Relaxed structures from a DFT study of Mn on Ga's site at the coherent twin boundary on (111) in GaAs (F-43m)

They can include metastable forms and reference structures, such as a clean host or a free molecule. Learned potentials proposed many of the starting structures, and made any amorphous part.

A guest at one site (As120Ga119Mn, charge -1, net moment 5 μB), relaxed in r2SCAN:
240
Lattice="12.0237 -6.9419 0 0 13.8838 0 0 0 32.7543" pbc="T T T"
As 6.013 -3.472 2.44
As 10.021 -3.472 2.442
As 0 0 2.443
As 4.007 -0.001 2.442
As 8.016 0 2.434
As 2.003 3.47 2.442
As 6.011 3.47 2.44
As 10.02 3.472 2.442
As 0 6.943 2.44
As 4.008 6.942 2.434
As 8.017 6.941 2.442
As 2.004 10.414 2.442
Ga 8.017 -4.628 3.264
Ga 2.004 -1.157 3.267
Ga 6.014 -1.156 3.259
Ga 10.019 -1.156 3.259
Ga 0 2.313 3.267
Ga 4.008 2.314 3.263
Ga 8.016 2.312 3.259
Ga 2.006 5.786 3.259
Ga 6.011 5.786 3.259
Ga 10.021 5.785 3.267
Ga 0 9.257 3.264
Ga 4.009 9.254 3.259
As 8.018 -4.629 5.711
As 2.005 -1.157 5.715
As 6.016 -1.157 5.705
As 10.018 -1.154 5.705
As 0 2.315 5.715
As 4.006 2.313 5.711
As 8.014 2.31 5.705
As 2.007 5.788 5.705
As 6.008 5.785 5.705
As 10.019 5.784 5.715
As 0 9.258 5.711
As 4.01 9.252 5.705
Ga 4.016 -2.318 6.528
Ga 8.018 -2.315 6.538
Ga 6.011 1.156 6.538
Ga 10.02 1.159 6.539
Ga 0 4.636 6.528
Ga 4.006 4.627 6.538
Ga 8.009 4.624 6.528
Ga 2.005 8.101 6.538
Ga 6.014 8.098 6.539
Ga 10.021 -5.785 6.55
Ga 2.004 1.157 6.55
Ga 0.001 11.57 6.55
As 10.028 -5.79 9.01
As 4.02 -2.321 8.983
As 8.022 -2.317 9.001
As 1.996 1.152 9.01
As 6.007 1.153 9.001
As 10.019 1.163 9.001
As 0 4.642 8.983
As 4.001 4.625 9.001
As 8.003 4.621 8.983
As 2.005 8.105 9.001
As 6.017 8.094 9.001
As 0 11.579 9.01
Ga 8.024 -4.634 9.827
Ga 2.026 -1.171 9.837
Ga 6.016 -1.163 9.821
Ga 10.022 -1.151 9.821
Ga 0 2.34 9.838
Ga 3.998 2.308 9.827
Ga 8.008 2.313 9.821
Ga 2 5.791 9.821
Ga 6.007 5.778 9.821
Ga 9.996 5.771 9.838
Ga 0 9.266 9.827
Ga 4.015 9.255 9.821
As 8.029 -4.636 12.277
As 2.029 -1.171 12.261
As 6.029 -1.164 12.272
As 10.017 -1.139 12.272
As 0 2.343 12.261
As 3.994 2.306 12.277
As 8.001 2.303 12.272
As 2.006 5.803 12.272
As 5.995 5.778 12.272
As 9.995 5.77 12.261
As 4.022 9.245 12.272
As 0 9.272 12.277
Ga 6.025 -3.479 13.08
Ga 10.043 -3.458 13.068
Mn 0 0 13.091
Ga 4.008 -0.027 13.068
Ga 8.016 0 13.083
Ga 1.981 3.484 13.068
Ga 5.998 3.463 13.08
Ga 9.996 3.484 13.068
Ga 4.008 6.942 13.083
Ga 8.015 6.915 13.068
Ga 0 6.957 13.079
Ga 2.027 10.426 13.068
As 6.013 -3.472 15.539
As 10.022 -3.48 15.534
As 3.999 0.002 15.534
As 8.016 0 15.542
As 2.001 3.462 15.534
As 6.01 3.47 15.539
As 10.026 3.477 15.535
As 0 6.943 15.539
As 4.007 6.942 15.542
As 8.024 6.944 15.535
As 1.997 10.419 15.535
As 0 0 15.579
Ga 4.003 -2.312 16.347
Ga 8.023 -2.32 16.349
Ga 6.003 1.152 16.349
Ga 10.019 1.166 16.349
Ga -0.001 4.623 16.347
Ga 3.999 4.622 16.349
Ga 8.019 4.63 16.347
Ga 2.003 8.108 16.349
Ga 6.019 8.094 16.349
Ga 10.039 -5.797 16.374
Ga 1.984 1.146 16.374
Ga -0.001 11.592 16.374
As 10.009 -5.779 18.831
As 4.006 -2.313 18.81
As 8.014 -2.315 18.811
As 2.014 1.163 18.831
As 6.012 1.158 18.811
As 10.02 1.156 18.811
As 0 4.626 18.809
As 4.009 4.627 18.811
As 8.017 4.629 18.81
As 2.002 8.098 18.811
As 6.011 8.1 18.811
As 0 11.557 18.831
Ga 8.009 -4.625 19.639
Ga 2.002 -1.157 19.63
Ga 6.01 -1.157 19.624
Ga 10.019 -1.159 19.624
Ga -0.001 2.312 19.63
Ga 4.013 2.317 19.639
Ga 8.016 2.314 19.624
Ga 2.003 5.783 19.624
Ga 6.013 5.785 19.624
Ga 10.021 5.785 19.63
Ga -0.001 9.249 19.639
Ga 4.006 9.256 19.625
As 8.01 -4.625 22.094
As 2.005 -1.158 22.088
As 6.011 -1.157 22.084
As 10.019 -1.158 22.084
As 0 2.315 22.088
As 4.012 2.317 22.094
As 8.016 2.314 22.084
As 2.004 5.784 22.084
As 6.012 5.785 22.084
As 10.018 5.784 22.088
As 0 9.25 22.094
As 4.007 9.256 22.084
Ga 6.007 -3.469 22.911
Ga 10.018 -3.471 22.909
Ga -0.001 0 22.907
Ga 4.008 0 22.909
Ga 8.015 -0.001 22.906
Ga 2.004 3.471 22.909
Ga 6.015 3.473 22.911
Ga 10.019 3.47 22.909
Ga -0.001 6.937 22.911
Ga 4.007 6.941 22.906
Ga 8.014 6.942 22.909
Ga 2.003 10.412 22.909
As 6.01 -3.47 25.381
As 10.019 -3.471 25.379
As 0 0 25.379
As 4.008 0 25.379
As 8.016 0 25.378
As 2.004 3.471 25.379
As 6.014 3.472 25.381
As 10.02 3.47 25.379
As 0 6.94 25.381
As 4.008 6.942 25.378
As 8.015 6.942 25.38
As 2.004 10.412 25.379
Ga 8.015 -4.627 26.198
Ga 2.004 -1.157 26.199
Ga 6.012 -1.156 26.2
Ga 10.019 -1.157 26.2
Ga 0 2.314 26.199
Ga 4.009 2.314 26.198
Ga 8.017 2.313 26.2
Ga 2.005 5.785 26.2
Ga 6.012 5.786 26.2
Ga 10.02 5.785 26.199
Ga 0 9.255 26.198
Ga 4.007 9.255 26.2
As 8.016 -4.628 28.651
As 2.004 -1.157 28.652
As 6.012 -1.157 28.653
As 10.019 -1.157 28.653
As 0 2.314 28.652
As 4.007 2.314 28.651
As 8.016 2.313 28.653
As 2.004 5.785 28.653
As 6.011 5.785 28.653
As 10.02 5.785 28.652
As 0 9.256 28.651
As 4.008 9.255 28.653
Ga 10.02 -5.785 29.471
Ga 4.008 -2.314 29.471
Ga 8.016 -2.315 29.47
Ga 2.004 1.157 29.471
Ga 6.011 1.157 29.47
Ga 10.02 1.157 29.47
Ga 0 4.628 29.471
Ga 4.008 4.627 29.47
Ga 8.016 4.628 29.471
Ga 2.004 8.099 29.47
Ga 6.013 8.099 29.47
Ga 0 11.57 29.471
As 10.02 -5.785 31.924
As 4.008 -2.314 31.924
As 8.016 -2.315 31.923
As 2.004 1.157 31.924
As 6.011 1.157 31.923
As 10.02 1.158 31.923
As 0 4.628 31.924
As 4.007 4.627 31.923
As 8.016 4.628 31.924
As 2.003 8.1 31.923
As 6.013 8.099 31.923
As 0 11.57 31.924
Ga 6.013 -3.471 32.744
Ga 10.02 -3.471 32.745
Ga 0 0 32.746
Ga 4.008 0 32.745
Ga 8.016 0 32.74
Ga 2.004 3.471 32.745
Ga 6.012 3.471 32.744
Ga 10.02 3.471 32.745
Ga 0 6.942 32.744
Ga 4.008 6.942 32.74
Ga 8.017 6.942 32.745
Ga 2.004 10.413 32.745

A guest at one site (As120Ga119Mn, charge -1, net moment 5 μB), relaxed in r2SCAN:
240
Lattice="12.0237 -6.9419 0 0 13.8838 0 0 0 32.7543" pbc="T T T"
Ga 0.002 0.001 0.002
Ga 4.007 0.001 0.002
Ga 2.004 3.47 0.002
As 6.006 -3.468 2.44
As 10.009 -3.465 2.422
As 0.008 0.005 2.448
As 4 0.005 2.448
As 8.01 0.003 2.44
As 2.004 3.462 2.448
As 6.023 3.477 2.422
As 10.026 3.474 2.44
As 0 6.935 2.44
As 4.008 6.935 2.44
As 8.022 6.945 2.44
As 2.004 10.4 2.422
Ga 8.013 -4.622 3.256
Ga 12.002 -4.615 3.274
Ga 6.003 -1.151 3.265
Ga 10.013 -1.156 3.256
Ga 4.03 2.327 3.274
Ga 8.02 2.32 3.256
Ga 2.005 5.774 3.265
Ga 6.019 5.786 3.256
Ga 10.03 5.79 3.265
Ga 0.004 9.25 3.256
Ga 4.005 9.25 3.256
Ga 2.004 12.702 3.274
As 12.001 -4.615 5.697
As 5.998 -1.149 5.715
As 10.006 -1.146 5.707
As 4.031 2.327 5.697
As 8.033 2.321 5.707
As 12.022 2.296 5.707
As 2.004 5.769 5.715
As 6.027 5.796 5.707
As 10.034 5.793 5.715
As 4.011 9.238 5.707
As 7.999 9.263 5.707
As 2.004 12.701 5.697
Ga 10.02 -5.756 6.509
Ga 8.004 -2.306 6.521
Ga 12 -2.328 6.51
Mn 2.005 1.157 6.548
Ga 6.012 1.186 6.509
Ga 10.02 1.157 6.525
Ga 4.033 4.614 6.51
Ga 8.029 4.636 6.521
Ga 2.005 8.085 6.521
Ga 6.012 8.099 6.525
Ga 0.026 11.556 6.51
Ga 3.983 11.556 6.509
As 10.029 -5.778 8.99
As 8.014 -2.313 8.994
As 12.022 -2.325 8.99
As 2.004 1.157 9.042
As 6.003 1.164 8.99
As 10.02 1.157 8.997
As 4.01 4.617 8.99
As 8.017 4.629 8.994
As 2.004 8.097 8.994
As 6.012 8.099 8.997
As 0.01 11.574 8.99
As 3.997 11.574 8.99
Ga 8.023 -4.631 9.807
Ga 6.005 -1.154 9.799
Ga 10.026 -1.162 9.807
Ga 2.004 -1.136 9.837
Ga 0.018 2.303 9.837
Ga 3.99 2.303 9.836
Ga 8.008 2.311 9.807
Ga 2.004 5.777 9.799
Ga 6.006 5.78 9.807
Ga 10.026 5.788 9.799
Ga 0.001 9.263 9.807
Ga 4.006 9.263 9.807
As 8.015 -4.626 12.268
As 12.013 -4.622 12.291
As 6.009 -1.155 12.262
As 10.018 -1.158 12.267
As 4.019 2.32 12.291
As 8.017 2.316 12.268
As 2.004 5.781 12.262
As 6.015 5.784 12.268
As 10.023 5.787 12.262
As 0.002 9.254 12.268
As 4.006 9.254 12.267
As 2.004 12.714 12.291
Ga 6.01 -3.469 13.079
Ga 10.014 -3.468 13.096
Ga 0.001 0.001 13.088
Ga 4.007 0.001 13.088
Ga 8.013 0.001 13.079
Ga 2.004 3.469 13.088
Ga 6.018 3.474 13.096
Ga 10.022 3.473 13.079
Ga 0.001 6.939 13.079
Ga 4.007 6.939 13.079
Ga 8.019 6.943 13.079
Ga 2.004 10.406 13.096
As 6.011 -3.47 15.54
As 4.01 -0.001 15.547
As 8.015 0 15.54
As 2.004 3.473 15.547
As 10.021 3.472 15.54
As 0 6.941 15.54
As 4.008 6.941 15.54
As 8.017 6.942 15.54
As 12.022 6.941 15.547
As 10.015 -3.468 15.552
As 6.017 3.474 15.552
As 2.004 10.407 15.552
Ga 10.019 -5.785 16.361
Ga 4.008 -2.315 16.361
Ga 8.011 -2.312 16.363
Ga 2.004 1.157 16.36
Ga 6.013 1.157 16.361
Ga 10.02 1.157 16.355
Ga -0.001 4.628 16.361
Ga 4.009 4.628 16.361
Ga 8.02 4.63 16.363
Ga 2.004 8.093 16.363
Ga 6.012 8.099 16.355
Ga 0 11.568 16.361
As 10.019 -5.785 18.818
As 4.008 -2.315 18.818
As 8.014 -2.313 18.819
As 2.004 1.157 18.817
As 6.013 1.157 18.818
As 10.02 1.157 18.814
As 0 4.629 18.818
As 4.009 4.629 18.818
As 8.018 4.629 18.819
As 2.004 8.096 18.819
As 6.012 8.099 18.814
As 0 11.569 18.818
Ga 8.015 -4.628 19.634
Ga 2.004 -1.158 19.633
Ga 6.01 -1.157 19.637
Ga 10.019 -1.157 19.634
Ga -0.001 2.314 19.633
Ga 4.008 2.314 19.633
Ga 8.017 2.314 19.634
Ga 2.004 5.783 19.637
Ga 6.013 5.785 19.634
Ga 10.021 5.785 19.637
Ga 0 9.254 19.634
Ga 4.008 9.254 19.634
As 8.015 -4.628 22.087
As 2.004 -1.157 22.087
As 6.011 -1.157 22.089
As 10.02 -1.157 22.087
As 0 2.314 22.087
As 4.008 2.314 22.087
As 8.016 2.314 22.087
As 2.004 5.784 22.089
As 6.012 5.785 22.087
As 10.02 5.785 22.089
As 0 9.255 22.087
As 4.008 9.255 22.087
Ga 6.011 -3.472 22.913
Ga 10.019 -3.471 22.912
Ga 0.001 0 22.912
Ga 4.007 0 22.912
Ga 8.016 0 22.913
Ga 2.004 3.47 22.912
Ga 6.012 3.471 22.912
Ga 10.02 3.47 22.913
Ga -0.001 6.941 22.913
Ga 4.008 6.941 22.913
Ga 8.015 6.942 22.913
Ga 2.004 10.412 22.912
As 6.012 -3.471 25.379
As 10.02 -3.471 25.379
As 0.001 0.001 25.378
As 4.007 0.001 25.378
As 8.016 0 25.379
As 2.004 3.47 25.378
As 6.012 3.471 25.379
As 10.02 3.471 25.379
As 0 6.942 25.379
As 4.009 6.942 25.379
As 8.016 6.942 25.379
As 2.004 10.413 25.379
Ga 8.016 -4.628 26.202
Ga 2.005 -1.157 26.203
Ga 6.012 -1.156 26.2
Ga 10.021 -1.157 26.202
Ga 0.001 2.314 26.203
Ga 4.008 2.314 26.203
Ga 8.017 2.314 26.202
Ga 2.005 5.784 26.2
Ga 6.013 5.785 26.202
Ga 10.022 5.786 26.2
Ga 0.001 9.256 26.202
Ga 4.009 9.256 26.202
As 6.01 -1.156 28.648
As 2.004 5.782 28.648
As 10.022 5.786 28.648
As 8.016 -4.628 28.652
As 2.004 -1.156 28.652
As 10.02 -1.157 28.652
As 0.001 2.313 28.652
As 4.007 2.313 28.652
As 8.016 2.314 28.652
As 6.012 5.785 28.652
As 0 9.256 28.652
As 4.008 9.256 28.652
Ga 10.021 -5.785 29.473
Ga 4.008 -2.313 29.473
Ga 8.013 -2.312 29.468
Ga 2.004 1.157 29.477
Ga 6.012 1.157 29.473
Ga 10.02 1.157 29.474
Ga 0.001 4.627 29.473
Ga 4.008 4.627 29.473
Ga 8.02 4.63 29.468
Ga 2.004 8.095 29.468
Ga 6.012 8.099 29.474
Ga 0.001 11.571 29.473
As 10.023 -5.784 31.922
As 4.006 -2.312 31.922
As 8.009 -2.31 31.916
As 2.004 1.157 31.927
As 6.009 1.158 31.922
As 10.02 1.157 31.924
As 0.001 4.625 31.922
As 4.008 4.625 31.922
As 8.023 4.632 31.916
As 2.004 8.091 31.916
As 6.012 8.099 31.924
As 0.002 11.572 31.922
Ga 6.009 -3.469 32.745
Ga 10.012 -3.466 32.734
Ga 8.013 0.003 32.745
Ga 6.021 3.476 32.734
Ga 10.024 3.473 32.745
Ga 0 6.938 32.745
Ga 4.009 6.938 32.745
Ga 8.019 6.945 32.745
Ga 2.005 10.403 32.734

A guest at one site (As120Ga119Mn, charge -1, net moment 5 μB), relaxed in r2SCAN:
240
Lattice="12.0237 -6.9419 0 0 13.8838 0 0 0 32.7543" pbc="T T T"
As 10.018 -3.469 2.436
As 0.002 0.001 2.44
As 4.008 0.004 2.444
As 8.014 0.001 2.44
As 12.021 0.001 2.436
As 2.008 3.469 2.444
As 6.008 3.469 2.444
As 10.022 3.473 2.436
As 4.008 6.94 2.44
As 8.019 6.943 2.436
As 2.005 10.41 2.436
As 6.011 10.41 2.436
Ga 8.016 -4.628 3.259
Ga 12.021 -4.624 3.259
Ga 6.01 -1.161 3.259
Ga 10.019 -1.156 3.262
Ga 4.008 2.314 3.292
Ga 8.019 2.318 3.259
Ga 2 5.786 3.259
Ga 6.017 5.786 3.259
Ga 10.022 5.786 3.262
Ga 0 9.256 3.259
Ga 4.008 9.254 3.262
Ga 2.006 12.723 3.259
As 8.016 -4.628 5.706
As 12.02 -4.626 5.702
As 6.012 -1.162 5.702
As 10.02 -1.157 5.71
As 4.008 2.314 5.737
As 8.02 2.316 5.702
As 2 5.787 5.702
As 6.016 5.788 5.702
As 10.02 5.785 5.71
As 0 9.256 5.706
As 4.008 9.256 5.71
As 2.004 12.722 5.702
Ga 10.019 -5.783 6.535
Ga 4.008 -2.313 6.539
Ga 8.016 -2.315 6.535
Ga 1.985 1.146 6.549
Ga 6.032 1.146 6.549
Ga 10.021 1.159 6.535
Ga 0.002 4.628 6.539
Ga 8.015 4.627 6.539
Ga 4.009 4.651 6.549
Ga 2.003 8.099 6.535
Ga 6.014 8.099 6.535
Ga 0.001 11.569 6.535
As 4.008 -2.298 9.003
As 8.03 -2.327 9
As 1.972 1.138 8.985
As 6.043 1.139 8.985
As 10.038 1.151 9
As 0.014 4.62 9.003
As 8.002 4.62 9.003
As 12.009 4.615 9
As 4.008 4.664 8.985
As 2 8.118 9
As 6.016 8.118 9
As 10.001 8.093 9
Ga 12.022 -4.655 9.799
Ga 8.015 -4.628 9.816
Ga 10.033 -1.165 9.808
Ga 6.035 -1.145 9.799
Mn 4.008 2.313 9.809
Ga 8.017 2.287 9.799
Ga 2.027 5.799 9.799
Ga 5.989 5.8 9.799
Ga 10.006 5.777 9.808
Ga 0 9.256 9.816
Ga 4.007 9.271 9.808
Ga 1.979 12.739 9.799
As 8.016 -4.628 12.272
As 2.011 -1.151 12.263
As 6.005 -1.15 12.263
As 10.021 -1.158 12.266
As 0.009 2.316 12.263
As 4.008 2.314 12.301
As 8.007 2.316 12.263
As 2.007 5.776 12.263
As 6.01 5.776 12.263
As 10.019 5.784 12.266
As 0 9.256 12.272
As 4.008 9.257 12.266
Ga 6.011 -3.462 13.077
Ga 10.028 -3.475 13.077
Ga 0.004 0.002 13.074
Ga 4.008 0.024 13.1
Ga 8.012 0.002 13.074
Ga 2.025 3.458 13.1
Ga 5.991 3.459 13.1
Ga 10.011 3.467 13.077
Ga 0.008 6.936 13.077
Ga 4.008 6.937 13.074
Ga 8.008 6.936 13.077
Ga 2.004 10.422 13.077
As 10.02 -3.469 15.539
As 0.002 0.001 15.537
As 8.014 0.001 15.537
As 12.022 -0.001 15.539
As 10.02 3.473 15.539
As 4.008 6.94 15.537
As 8.017 6.941 15.539
As 2.005 10.412 15.539
As 6.01 10.412 15.539
As 4.008 -0.012 15.558
As 1.994 3.477 15.558
As 6.022 3.477 15.558
Ga 10.021 -5.785 16.352
Ga 8.014 -2.313 16.352
Ga 12.018 -2.311 16.367
Ga 2.005 1.158 16.358
Ga 6.01 1.157 16.358
Ga 10.018 1.157 16.352
Ga 4.008 4.626 16.358
Ga 8.021 4.63 16.367
Ga 2.004 8.097 16.352
Ga 6.012 8.097 16.352
Ga 0.001 11.57 16.352
Ga 4.008 11.564 16.367
As 10.02 -5.785 18.813
As 8.015 -2.314 18.813
As 12.019 -2.312 18.823
As 2.003 1.156 18.817
As 6.013 1.156 18.817
As 10.019 1.157 18.813
As 4.008 4.629 18.817
As 8.021 4.63 18.823
As 2.004 8.098 18.813
As 6.012 8.098 18.813
As 0.001 11.57 18.813
As 4.008 11.564 18.823
Ga 8.015 -4.628 19.629
Ga 6.012 -1.158 19.632
Ga 10.016 -1.155 19.634
Ga -0.001 2.314 19.632
Ga 4.008 2.313 19.63
Ga 8.016 2.314 19.632
Ga 2.003 5.785 19.632
Ga 6.012 5.785 19.632
Ga 10.023 5.787 19.634
Ga 0 9.255 19.629
Ga 4.008 9.251 19.634
Ga 2.003 12.726 19.632
As 8.016 -4.628 22.085
As 2.004 -1.158 22.088
As 6.012 -1.158 22.088
As 10.018 -1.156 22.089
As -0.001 2.314 22.088
As 4.008 2.314 22.086
As 8.016 2.314 22.088
As 2.004 5.785 22.088
As 6.012 5.785 22.088
As 10.022 5.786 22.089
As 0 9.256 22.085
As 4.008 9.253 22.089
Ga 10.019 -3.471 22.91
Ga 0.001 0 22.913
Ga 4.008 -0.001 22.91
Ga 8.014 0 22.913
Ga 2.003 3.47 22.91
Ga 6.012 3.471 22.91
Ga 10.02 3.471 22.91
Ga -0.001 6.942 22.91
Ga 4.008 6.94 22.913
Ga 8.016 6.942 22.91
Ga 2.004 10.412 22.91
Ga 6.012 10.412 22.91
As 6.012 -3.471 25.379
As 10.02 -3.471 25.379
As 0.001 0 25.381
As 4.008 0 25.378
As 8.016 0 25.381
As 2.004 3.471 25.378
As 6.012 3.471 25.378
As 10.02 3.471 25.379
As 0 6.942 25.379
As 4.008 6.941 25.381
As 8.016 6.942 25.379
As 2.004 10.413 25.379
Ga 8.016 -4.628 26.201
Ga 2.005 -1.157 26.201
Ga 6.012 -1.157 26.201
Ga 10.021 -1.157 26.201
Ga 0.001 2.315 26.201
Ga 4.008 2.314 26.2
Ga 8.016 2.315 26.201
Ga 2.004 5.785 26.201
Ga 6.013 5.785 26.201
Ga 10.02 5.785 26.201
Ga 0.001 9.256 26.2
Ga 4.008 9.256 26.201
As 8.016 -4.628 28.651
As 2.004 -1.157 28.651
As 6.011 -1.157 28.651
As 10.02 -1.157 28.652
As 0.001 2.314 28.651
As 4.008 2.314 28.652
As 8.015 2.314 28.651
As 2.004 5.784 28.651
As 6.012 5.784 28.651
As 10.019 5.784 28.652
As 0 9.256 28.651
As 4.008 9.256 28.652
Ga 10.021 -5.785 29.47
Ga 4.008 -2.313 29.473
Ga 8.016 -2.314 29.47
Ga 2.004 1.157 29.473
Ga 6.012 1.157 29.473
Ga 10.019 1.157 29.47
Ga 0.001 4.628 29.473
Ga 4.008 4.628 29.473
Ga 8.016 4.628 29.473
Ga 2.004 8.098 29.47
Ga 6.012 8.098 29.47
Ga 0.001 11.57 29.47
As 10.021 -5.784 31.921
As 4.008 -2.313 31.924
As 8.015 -2.313 31.921
As 2.004 1.157 31.924
As 6.011 1.157 31.924
As 10.019 1.158 31.921
As 0.001 4.627 31.924
As 4.008 4.627 31.924
As 8.015 4.627 31.924
As 2.004 8.097 31.921
As 6.012 8.097 31.921
As 0.001 11.57 31.921
Ga 10.019 -3.47 32.742
Ga 0.001 0 32.745
Ga 4.008 0.001 32.749
Ga 8.016 0 32.745
Ga 12.022 0.001 32.742
Ga 2.005 3.47 32.749
Ga 6.011 3.47 32.749
Ga 10.021 3.472 32.742
Ga 4.008 6.942 32.745
Ga 8.018 6.942 32.742
Ga 2.005 10.411 32.742
Ga 6.012 10.411 32.742

A guest at one site (As120Ga119Mn, charge -1, net moment 5 μB), relaxed in r2SCAN:
240
Lattice="12.0237 -6.9419 0 0 13.8838 0 0 0 32.7543" pbc="T T T"
Ga 4.008 -0.026 0.001
Ga 1.982 3.484 0.001
Ga 6.035 3.484 0.001
As 10.004 -3.464 2.437
As 0.014 0.008 2.444
As 4.008 -0.029 2.425
As 8.002 0.008 2.444
As 12.01 0.011 2.437
As 1.979 3.486 2.425
As 6.038 3.486 2.425
As 10.037 3.478 2.437
As 4.008 6.926 2.444
As 8.03 6.953 2.437
As 2.002 10.395 2.437
As 6.014 10.395 2.437
Ga 8.016 -4.628 3.247
Ga 2.028 -1.17 3.234
Ga 5.989 -1.17 3.234
Ga 10.007 -1.149 3.246
Ga 0.001 2.341 3.234
Ga 8.017 2.342 3.234
Ga 1.981 5.771 3.234
Ga 6.036 5.772 3.234
Ga 10.034 5.793 3.246
Ga 4.009 9.241 3.246
Ga 0.001 9.256 3.247
Mn 4.008 2.314 3.253
As 8.016 -4.628 5.704
As 10.019 -1.156 5.705
As 2.007 -1.148 5.699
As 6.009 -1.148 5.699
As 0.01 2.312 5.699
As 4.008 2.314 5.739
As 8.007 2.312 5.699
As 2.011 5.778 5.699
As 6.006 5.778 5.699
As 10.021 5.786 5.705
As 0 9.256 5.704
As 4.008 9.255 5.705
Ga 10.029 -5.779 6.518
Ga 4.009 -2.309 6.518
Ga 8.008 -2.309 6.518
Ga 2.025 1.169 6.544
Ga 5.992 1.169 6.544
Ga 10.012 1.163 6.518
Ga 0.005 4.626 6.518
Ga 4.009 4.605 6.544
Ga 8.013 4.626 6.518
Ga 2.004 8.089 6.518
Ga 6.013 8.089 6.518
Ga 0.009 11.575 6.518
As 10.02 -5.784 8.994
As 4.008 -2.313 8.996
As 8.015 -2.314 8.994
As 1.996 1.152 9.016
As 6.02 1.152 9.015
As 10.02 1.157 8.994
As 0.001 4.627 8.996
As 4.008 4.637 9.015
As 8.015 4.627 8.996
As 2.004 8.098 8.994
As 6.012 8.099 8.994
As 0.001 11.57 8.994
Ga 8.016 -4.628 9.811
Ga 12.02 -4.628 9.821
Ga 6.013 -1.16 9.821
Ga 10.02 -1.158 9.811
Ga 4.008 2.314 9.813
Ga 8.019 2.314 9.821
Ga 2.002 5.787 9.821
Ga 6.014 5.787 9.821
Ga 10.019 5.784 9.811
Ga 0 9.256 9.811
Ga 4.008 9.257 9.811
Ga 2.003 12.724 9.821
As 8.016 -4.628 12.269
As 12.021 -4.626 12.277
As 6.012 -1.16 12.277
As 10.019 -1.156 12.269
As 4.008 2.314 12.272
As 8.019 2.316 12.277
As 2.001 5.786 12.277
As 6.015 5.786 12.277
As 10.021 5.786 12.269
As 0 9.256 12.269
As 4.008 9.255 12.269
As 2.005 12.724 12.277
Ga 10.017 -3.469 13.089
Ga 0 0 13.087
Ga 4.008 0.001 13.089
Ga 8.016 0 13.087
Ga 12.021 0.001 13.089
Ga 2.004 3.47 13.089
Ga 6.011 3.471 13.089
Ga 10.022 3.472 13.089
Ga 4.008 6.942 13.087
Ga 8.018 6.943 13.089
Ga 2.004 10.41 13.089
Ga 6.012 10.41 13.089
As 10.018 -3.47 15.545
As 0 0 15.545
As 4.008 0 15.545
As 8.016 0 15.545
As 12.022 0.001 15.545
As 2.004 3.471 15.545
As 6.012 3.471 15.545
As 10.021 3.472 15.545
As 4.008 6.942 15.545
As 8.017 6.943 15.545
As 2.004 10.411 15.545
As 6.012 10.411 15.545
Ga 10.02 -5.785 16.363
Ga 4.008 -2.315 16.362
Ga 8.015 -2.314 16.363
Ga 2.004 1.157 16.362
Ga 6.012 1.157 16.362
Ga 10.019 1.157 16.363
Ga -0.001 4.628 16.362
Ga 4.008 4.628 16.362
Ga 8.016 4.628 16.362
Ga 2.004 8.098 16.363
Ga 6.012 8.098 16.363
Ga 0.001 11.57 16.363
As 10.02 -5.785 18.818
As 4.008 -2.315 18.816
As 8.015 -2.314 18.818
As 2.004 1.157 18.817
As 6.012 1.157 18.817
As 10.019 1.157 18.818
As 0 4.628 18.816
As 4.008 4.628 18.817
As 8.016 4.628 18.816
As 2.004 8.098 18.818
As 6.012 8.098 18.818
As 0.001 11.57 18.818
Ga 8.016 -4.628 19.636
Ga 2.004 -1.157 19.636
Ga 6.011 -1.157 19.636
Ga 10.019 -1.157 19.636
Ga 0 2.314 19.636
Ga 4.008 2.314 19.636
Ga 8.015 2.314 19.636
Ga 2.003 5.784 19.636
Ga 6.012 5.784 19.636
Ga 10.02 5.785 19.636
Ga 0 9.256 19.636
Ga 4.008 9.255 19.636
As 8.016 -4.628 22.087
As 2.005 -1.157 22.087
As 6.011 -1.157 22.087
As 10.02 -1.157 22.088
As 0 2.315 22.087
As 4.008 2.314 22.087
As 8.016 2.315 22.087
As 2.003 5.784 22.087
As 6.013 5.784 22.087
As 10.02 5.785 22.088
As 0 9.256 22.087
As 4.008 9.256 22.088
Ga 6.012 -3.471 22.914
Ga 10.019 -3.471 22.914
Ga 0.001 0 22.911
Ga 4.008 0 22.915
Ga 8.014 0 22.911
Ga 2.004 3.47 22.915
Ga 6.011 3.47 22.915
Ga 10.02 3.471 22.914
Ga 0 6.942 22.914
Ga 4.008 6.94 22.911
Ga 8.016 6.942 22.914
Ga 2.004 10.412 22.914
As 6.012 -3.471 25.379
As 10.02 -3.471 25.379
As 0.003 0.001 25.375
As 4.008 0.001 25.379
As 8.014 0.001 25.375
As 2.005 3.471 25.379
As 6.012 3.471 25.379
As 10.02 3.471 25.379
As 0 6.942 25.379
As 4.008 6.939 25.375
As 8.016 6.942 25.379
As 2.004 10.413 25.379
Ga 8.016 -4.628 26.204
Ga 2.005 -1.156 26.203
Ga 6.012 -1.156 26.203
Ga 10.017 -1.155 26.198
Ga 0.001 2.314 26.203
Ga 4.009 2.314 26.207
Ga 8.016 2.314 26.203
Ga 2.005 5.785 26.203
Ga 6.012 5.785 26.203
Ga 10.024 5.787 26.198
Ga 0.001 9.256 26.204
Ga 4.009 9.252 26.198
As 10.013 -1.153 28.644
As 10.027 5.789 28.644
As 4.008 9.247 28.644
As 8.016 -4.628 28.652
As 2.006 -1.155 28.65
As 6.01 -1.155 28.65
As 0.003 2.315 28.65
As 4.008 2.314 28.655
As 8.013 2.315 28.65
As 2.005 5.782 28.65
As 6.012 5.782 28.65
As 0 9.256 28.652
Ga 10.023 -5.782 29.473
Ga 8.012 -2.313 29.473
Ga 12.015 -2.309 29.462
Ga 2.006 1.158 29.484
Ga 6.011 1.158 29.484
Ga 10.017 1.16 29.473
Ga 4.008 4.627 29.484
Ga 8.025 4.633 29.462
Ga 2.004 8.095 29.473
Ga 6.013 8.095 29.473
Ga 0.004 11.571 29.473
Ga 4.008 11.56 29.462
As 10.025 -5.781 31.922
As 8.01 -2.311 31.922
As 12.012 -2.307 31.903
As 2.012 1.162 31.93
As 6.004 1.162 31.93
As 10.015 1.16 31.922
As 4.008 4.619 31.93
As 8.027 4.635 31.903
As 2.004 8.092 31.922
As 6.013 8.093 31.922
As 0.006 11.573 31.922
As 4.008 11.556 31.903
Ga 10.017 -3.465 32.739
Ga 0.009 0.005 32.746
Ga 8.007 0.005 32.746
Ga 12.017 0 32.739
Ga 10.024 3.477 32.739
Ga 4.008 6.932 32.746
Ga 8.023 6.942 32.739
Ga 2.008 10.407 32.739
Ga 6.009 10.407 32.739
